Relaxed structures: Fm-3m PtIn2(110) on F-43m AlP(110)

3 cells of PtIn2(110) on 4 of AlP(110), with [1-1-2] along [1-10]; the film is strained by −1.2% and −1.2% in the plane and +1.5% along its normal. The learned potential PET-MAD placed the film on the substrate, for up to three pairs of terminations. DFT then relaxed up to 6 Å on each side of the interface, with the rest of the substrate held and the rest of the film rigid, and the same atoms of each slab alone.

The interface (40 Al, 36 In, 40 P and 18 Pt atoms), relaxed in r2SCAN+rVV10:
134
Lattice="7.7267 0 0 0 10.9272 0 0 0 44.8" pbc="T T F"
P 3.858 1.223 6.795
P 7.722 1.223 6.795
P 3.858 6.686 6.795
P 7.722 6.686 6.795
Al 1.927 2.326 7.403
Al 5.791 2.326 7.403
Al 1.927 7.79 7.403
Al 5.791 7.79 7.403
Al 3.863 0.003 8.818
Al 7.726 0.003 8.818
Al 3.863 5.467 8.818
Al 7.726 5.467 8.818
P 1.93 4.099 8.912
P 5.793 4.099 8.912
P 1.93 9.562 8.912
P 5.793 9.562 8.912
P 0 1.342 10.811
P 3.863 1.342 10.811
Al 1.933 2.717 10.85
Al 5.796 2.717 10.85
P 0 6.806 10.811
P 3.863 6.806 10.811
Al 1.933 8.181 10.85
Al 5.796 8.181 10.85
Al 0 0 12.757
Al 3.863 0 12.757
P 1.932 4.098 12.757
P 5.795 4.098 12.757
Al 0 5.464 12.757
Al 3.863 5.464 12.757
P 1.932 9.561 12.757
P 5.795 9.561 12.757
P 0 1.366 14.689
P 3.863 1.366 14.689
Al 1.932 2.732 14.689
Al 5.795 2.732 14.689
P 0 6.83 14.689
P 3.863 6.83 14.689
Al 1.932 8.195 14.689
Al 5.795 8.195 14.689
Al 0 0 16.621
Al 3.863 0 16.621
P 1.932 4.098 16.621
P 5.795 4.098 16.621
Al 0 5.464 16.621
Al 3.863 5.464 16.621
P 1.932 9.561 16.621
P 5.795 9.561 16.621
P 0 1.366 18.552
P 3.863 1.366 18.552
Al 1.932 2.732 18.552
Al 5.795 2.732 18.552
P 0 6.83 18.552
P 3.863 6.83 18.552
Al 1.932 8.195 18.552
Al 5.795 8.195 18.552
P 1.94 4.131 20.455
P 5.772 4.161 20.454
Al 0.011 5.483 20.497
Al 3.84 5.525 20.515
P 1.941 9.507 20.535
P 5.797 9.52 20.501
Al 0.012 10.873 20.458
Al 3.861 10.885 20.465
P -0.001 1.409 22.284
Al 1.924 2.727 22.335
Al 5.781 2.695 22.278
P 3.84 1.364 22.355
Al 5.816 8.128 22.434
P 0.028 6.8 22.474
P 3.847 6.825 22.522
Al 1.901 8.253 22.581
P 5.867 9.62 24.233
Al 3.896 10.882 24.235
P 5.949 3.832 24.332
P 2.044 3.965 24.318
Al 7.474 0.462 24.408
Al 3.995 5.291 24.353
Al 0.11 5.376 24.36
P 1.724 9.825 24.446
Pt 6.28 2.056 26.055
Pt 3.329 9.618 26.44
In 1.028 3.016 26.518
In 0.787 8.466 26.537
In 3.665 1.477 26.638
In 3.45 6.776 26.61
Pt 0.786 5.843 26.702
In 6.027 4.898 26.79
In 5.969 10.313 26.755
In 7.306 1.327 28.762
Pt 2.213 2.153 28.807
In 4.659 8.582 28.808
Pt 7.357 9.44 28.836
In 2.184 10.366 28.845
In 4.804 3.086 28.873
In 2.161 4.912 28.876
Pt 4.737 5.845 28.921
In 7.324 6.747 29.007
In 3.468 1.269 31.122
Pt 6.068 2.154 31.133
In 0.944 3.05 31.102
In 0.908 8.57 31.148
Pt 3.485 9.468 31.146
In 6.084 10.341 31.097
In 6.053 4.888 31.167
Pt 0.922 5.795 31.174
In 3.485 6.736 31.172
In 7.337 1.276 33.415
Pt 2.205 2.173 33.416
In 4.8 3.071 33.415
In 2.186 4.918 33.415
Pt 4.781 5.816 33.416
In 7.375 6.713 33.415
In 4.762 8.56 33.415
Pt 7.356 9.458 33.416
In 2.224 10.356 33.415
In 3.486 1.266 35.681
Pt 6.069 2.169 35.712
In 0.927 3.075 35.685
In 6.061 4.908 35.681
Pt 0.918 5.811 35.712
In 3.503 6.717 35.685
In 0.91 8.55 35.681
Pt 3.494 9.454 35.712
In 6.078 10.36 35.685
Pt 2.206 2.169 37.887
Pt 4.782 5.811 37.887
Pt 7.357 9.454 37.887
In 7.367 1.252 38.029
In 4.772 3.085 38.026
In 2.216 4.894 38.029
In 7.348 6.727 38.026
In 4.792 8.536 38.029
In 2.197 10.37 38.026

The strained slab of Fm-3m PtIn2(110) alone (36 In and 18 Pt atoms), relaxed in r2SCAN+rVV10:
54
Lattice="7.7267 0 0 0 10.9272 0 0 0 25.6" pbc="T T F"
In 3.5 1.246 7.044
In 0.921 3.073 7.044
In 6.075 4.889 7.044
In 3.497 6.715 7.044
In 0.924 8.531 7.044
In 6.072 10.358 7.044
Pt 6.074 2.16 7.207
Pt 0.923 5.802 7.207
Pt 3.498 9.445 7.207
Pt 2.21 2.161 9.343
Pt 4.786 5.803 9.343
Pt 7.361 9.446 9.343
In 7.348 1.26 9.406
In 4.798 3.062 9.405
In 2.197 4.902 9.406
In 7.374 6.704 9.405
In 4.773 8.545 9.406
In 2.223 10.347 9.405
In 3.478 1.257 11.656
Pt 6.073 2.163 11.684
In 0.941 3.068 11.655
In 6.053 4.899 11.656
Pt 0.922 5.805 11.684
In 3.517 6.71 11.655
In 0.902 8.542 11.656
Pt 3.497 9.447 11.684
In 6.093 10.353 11.655
In 7.341 1.266 13.935
Pt 2.209 2.164 13.936
In 4.803 3.062 13.936
In 2.19 4.909 13.935
Pt 4.784 5.806 13.936
In 7.379 6.704 13.936
In 4.766 8.551 13.935
Pt 7.36 9.448 13.936
In 2.228 10.346 13.936
In 3.49 1.256 16.202
Pt 6.073 2.159 16.233
In 0.931 3.065 16.206
In 6.065 4.898 16.202
Pt 0.922 5.802 16.233
In 3.507 6.708 16.206
In 0.914 8.541 16.202
Pt 3.497 9.444 16.233
In 6.082 10.35 16.206
Pt 2.21 2.16 18.408
Pt 4.785 5.802 18.408
Pt 7.361 9.444 18.408
In 7.371 1.242 18.549
In 4.776 3.075 18.546
In 2.22 4.885 18.549
In 7.352 6.718 18.546
In 4.796 8.527 18.549
In 2.201 10.36 18.546
